Relaxed point defects in BNaBe2O4 (I-42m)

Each is one defect in a periodic cell, named by the atoms that it adds and removes. Nearby atoms may have rearranged, and its site needn't be the most stable one. Unless it was free, the lattice is the bulk crystal's, which may come from another functional.

One O vacancy (B16Be32Na16O63), relaxed in r2SCAN:
127
Lattice="0 -8.5678 -6.6388 -8.5678 0 -6.6388 0 8.5678 -6.6388" pbc="T T T"
O -7.255 -1.444 -17.41
Na -8.528 0.029 -16.688
Na -8.56 -4.336 -16.452
O -5.569 -1.329 -15.671
O -7.255 1.329 -15.699
O -7.191 -3.012 -15.619
Be -8.533 -2.123 -14.95
Be -6.43 0.012 -14.954
Be -6.352 -4.278 -14.869
Be -4.374 2.153 -14.942
O -5.081 -3.433 -14.159
O -3.519 -0.895 -14.179
O -7.729 -0.811 -14.192
O -5.12 0.838 -14.19
O -7.773 3.484 -14.203
O -7.581 -5.037 -14.067
B -4.267 -4.271 -13.252
B -4.297 0.016 -13.269
Na -6.453 2.164 -13.3
O -8.544 -7.221 -13.249
Na -6.422 -2.123 -13.244
Na -2.088 -2.047 -13.154
B -8.102 8.498 -12.964
Na -6.455 -6.661 -12.79
O -5.12 -5.078 -12.376
O -7.743 0.843 -12.368
O -3.399 0.85 -12.433
O -5.115 3.457 -12.388
O -7.707 5.136 -12.394
O -7.793 -3.399 -12.332
O -3.433 -3.441 -12.343
O -5.105 -0.787 -12.337
O -0.683 -0.766 -12.258
Be -6.55 8.077 -11.823
Be -4.239 2.171 -11.661
Be -4.283 -6.361 -11.575
Be -6.46 -4.275 -11.643
Be -2.115 -4.278 -11.599
Be -4.273 -2.132 -11.609
Be -6.44 0.038 -11.604
Be -2.078 0.053 -11.623
Be -8.559 2.163 -11.612
Be -6.415 4.3 -11.622
Be -4.29 6.342 -11.649
Be -8.534 6.376 -11.564
O -7.322 -5.612 -10.95
O -2.974 -5.608 -10.868
O -5.618 -2.937 -10.875
O -2.924 -1.3 -10.896
O -5.587 1.338 -10.872
O -1.315 1.361 -10.887
O -7.245 2.992 -10.86
O -2.979 2.978 -10.877
O -5.507 -7.069 -10.809
O -1.277 -2.99 -10.839
O -7.276 -1.263 -10.844
O -5.565 5.55 -10.835
B -6.448 -6.381 -9.981
Na -4.302 -4.273 -9.97
B -6.445 -2.109 -9.955
B -2.112 -2.129 -9.959
Na -4.269 0.002 -9.989
B -6.39 2.181 -9.963
B -2.157 2.17 -9.951
B -2.174 6.386 -9.989
Na -4.26 4.256 -9.934
B -6.386 6.354 -9.893
O -2.974 -7.385 -9.085
O -2.965 -2.954 -9.057
O -1.29 -1.286 -9.063
O -1.406 -5.615 -9.025
O -5.671 -5.525 -9.019
O -7.279 -2.934 -9.045
O -5.601 -1.29 -9.039
O -7.201 1.349 -9.011
O -2.973 1.323 -9.048
O -5.57 2.983 -9.037
O -1.332 2.992 -9.041
O -2.977 5.58 -9.049
Be -2.547 8.298 -8.592
Be -6.45 -4.269 -8.306
Be -2.166 -4.323 -8.328
Be -4.266 -2.135 -8.308
Be -6.415 0.038 -8.301
Be -2.131 0.025 -8.312
Be -4.311 2.153 -8.253
Be -0.017 2.153 -8.312
Be -2.15 4.298 -8.272
Be -4.311 6.383 -8.285
Be -0.081 6.484 -8.302
Be -8.073 2.132 -7.927
O -7.876 -0.726 -7.685
O -3.481 -5.158 -7.563
O -5.096 -3.452 -7.569
O -0.776 -3.441 -7.622
O -3.458 -0.817 -7.569
O -5.14 0.838 -7.495
O -0.83 0.845 -7.549
O -3.446 3.459 -7.518
O -0.853 5.162 -7.53
Na -2.022 -6.62 -7.046
Na -6.504 -2.124 -6.916
B -4.292 -4.301 -6.667
Na -2.125 -2.155 -6.698
B -0.004 -4.211 -6.643
B -4.288 -0.024 -6.636
B 0 0.016 -6.645
Na -2.15 2.131 -6.58
B -0.004 4.313 -6.642
O -0.961 -5.017 -5.83
O -3.451 -3.467 -5.765
O -5.1 -0.96 -5.749
O -0.839 -0.822 -5.741
O -3.474 0.779 -5.706
O -0.82 3.482 -5.723
Be -0.277 -6.32 -5.19
Be -2.189 -4.287 -5.028
Be -0.023 -2.105 -4.961
Be -2.138 -0.013 -4.996
O -1.305 1.321 -4.254
O -1.325 -2.969 -4.226
O -2.991 -1.345 -4.232
Na -4.421 -0.039 -3.575
Na 0 -4.282 -3.318
B -2.133 2.122 -3.328
Na -0.016 0.064 -3.223
O -1.395 -1.281 -2.431
